Relaxed point defects in Nd2Si2O7 (P21/c)

Each is one defect in a periodic cell, named by the atoms that it adds and removes. Nearby atoms may have rearranged, and its site needn't be the most stable one. Unless it was free, the lattice is the bulk crystal's, which may come from another functional.

One O vacancy (Nd16O55Si16, charge -1, atomic moments summing to 0.5 μB), loosely relaxed in HSE06:
87
Lattice="6.6813 -6.738 0.0288 6.6813 6.738 0.0288 2.5752 0 12.1524" pbc="T T T"
O 3.865 1.502 0.435
O 10.542 1.473 0.424
O 5.418 -0.691 0.522
O 7.981 -3.404 0.649
O 12.108 -0.701 0.563
O 8.002 3.239 0.642
Si 8.968 -2.134 1.037
Si 8.973 4.504 1.042
Si 4.84 0.54 1.37
Si 11.521 0.54 1.384
Nd 5.937 -2.617 1.703
Nd 5.922 4.093 1.68
O 8.025 5.556 1.833
O 3.51 -2.758 1.927
O 8.007 -1.117 1.869
Nd 1.721 1.195 1.855
O 5.986 -5.243 2.035
O 10.178 -2.696 1.952
Nd 8.42 1.222 1.973
O 5.984 1.478 2.071
O 3.855 0.082 2.572
O 10.546 0.111 2.605
O 7.46 -3.261 3.567
O 7.459 3.455 3.554
O 5.321 -1.895 4.08
O 12.008 -1.901 4.094
O 7.809 -6.126 4.164
Nd 9.592 -2.173 4.244
O 7.8 0.604 4.199
O 3.288 2.217 4.248
Nd 9.581 4.578 4.225
O 9.951 2.218 4.279
Nd 5.383 0.725 4.432
Nd 12.077 0.729 4.461
Si 6.469 -2.835 4.775
Si 6.47 3.895 4.762
Si 2.341 1.167 5.035
Si 9.024 1.16 5.082
O 3.329 -0.07 5.468
O 10.021 -0.069 5.498
O 5.897 -4.085 5.596
O 5.9 2.65 5.594
O 7.421 -1.887 5.743
O 7.435 4.847 5.715
O 8.509 -4.844 6.46
O 8.501 1.889 6.467
O 10.025 -2.64 6.607
O 10.011 4.097 6.587
O 5.906 0.061 6.707
O 12.612 0.055 6.717
Si 6.896 -1.176 7.147
Si 13.591 -1.186 7.158
Si 9.465 -3.889 7.432
Si 9.479 2.836 7.422
Nd 3.844 -0.738 7.792
O 12.665 -2.265 7.915
O 5.957 -2.236 7.922
Nd 10.54 -0.678 7.87
Nd 6.362 -4.608 7.986
O 8.106 -0.605 8.037
O 10.668 1.901 8.026
Nd 6.352 2.158 7.99
O 8.124 6.108 8.021
O 3.929 1.899 8.094
O 8.465 -3.478 8.639
O 8.495 3.21 8.65
O 12.171 -0.157 9.613
O 5.422 -0.084 9.615
O 9.936 5.345 10.131
O 9.994 -1.603 10.189
Nd 7.582 -1.188 10.303
O 12.425 2.698 10.274
O 5.753 2.763 10.26
O 7.941 -5.58 10.381
Nd 14.177 -1.196 10.353
O 7.867 1.131 10.409
Nd 10.028 -4.055 10.498
Nd 10.021 2.423 10.492
Si 4.424 -0.517 10.819
Si 10.991 -0.356 10.818
Si 6.97 -4.546 11.148
Si 6.95 2.214 11.177
O 7.939 -3.293 11.584
O 7.96 3.432 11.586
O 3.89 0.729 11.682
O 5.375 -1.496 11.773
O 12.034 -1.375 11.821

One O vacancy (Nd16O55Si16, charge -2), relaxed in HSE06:
87
Lattice="6.6813 -6.738 0.0288 6.6813 6.738 0.0288 2.5752 0 12.1524" pbc="T T T"
O 10.551 1.481 0.432
O 5.438 -0.659 0.548
O 3.853 1.523 0.464
O 12.13 -0.69 0.582
O 8.005 3.225 0.642
O 7.996 -3.435 0.662
Si 8.986 -2.159 1.036
Si 8.984 4.49 1.022
Si 11.526 0.547 1.393
Si 4.835 0.561 1.388
Nd 5.949 -2.625 1.691
Nd 5.944 4.096 1.689
O 8.043 5.539 1.833
O 3.526 -2.752 1.915
O 8.007 -1.168 1.887
Nd 1.719 1.183 1.85
Nd 8.42 1.162 1.88
O 5.989 -5.239 2.049
O 10.194 -2.708 1.968
O 5.976 1.503 2.084
O 3.854 0.085 2.585
O 10.545 0.111 2.604
O 7.458 -3.276 3.572
O 7.458 3.475 3.572
O 5.321 -1.895 4.067
O 12.006 -1.891 4.104
O 7.812 -6.135 4.163
Nd 9.588 -2.163 4.249
O 7.801 0.616 4.17
O 3.289 2.215 4.246
Nd 9.576 4.58 4.207
O 9.974 2.233 4.285
Nd 5.395 0.737 4.44
Nd 12.065 0.728 4.47
Si 6.464 -2.835 4.769
Si 6.467 3.908 4.778
Si 2.342 1.166 5.032
Si 9.024 1.171 5.055
O 3.331 -0.07 5.46
O 10.016 -0.062 5.476
O 5.895 -4.083 5.593
O 5.893 2.659 5.602
O 7.411 -1.877 5.729
O 7.427 4.86 5.727
O 8.495 1.891 6.444
O 8.503 -4.848 6.451
O 10.008 -2.637 6.595
O 9.991 4.111 6.577
O 5.899 0.073 6.703
O 12.619 0.071 6.728
Si 6.875 -1.176 7.135
Si 13.585 -1.18 7.172
Si 9.456 -3.883 7.422
Si 9.466 2.84 7.404
Nd 3.835 -0.737 7.801
O 12.671 -2.261 7.935
O 5.923 -2.238 7.882
Nd 10.537 -0.633 7.91
Nd 6.352 -4.592 7.988
O 8.093 -0.606 8.01
O 10.669 1.921 8.004
Nd 6.349 2.155 8.023
O 8.117 6.118 8.032
O 3.917 1.9 8.084
O 8.439 -3.489 8.619
O 8.474 3.198 8.627
O 12.174 -0.155 9.645
O 5.428 -0.064 9.592
O 9.931 5.389 10.111
O 10.084 -1.804 10.232
Nd 7.778 -1.091 10.297
O 12.411 2.675 10.267
O 5.721 2.8 10.281
O 7.933 -5.58 10.395
Nd 14.16 -1.186 10.379
O 7.792 1.19 10.413
Nd 10.011 -4.108 10.494
Nd 10.007 2.3 10.454
Si 4.454 -0.529 10.804
Si 10.923 -0.394 10.787
Si 6.962 -4.532 11.149
Si 6.908 2.264 11.209
O 7.936 -3.285 11.586
O 7.946 3.453 11.612
O 3.925 0.701 11.701
O 5.39 -1.513 11.759
O 12.068 -1.382 11.849
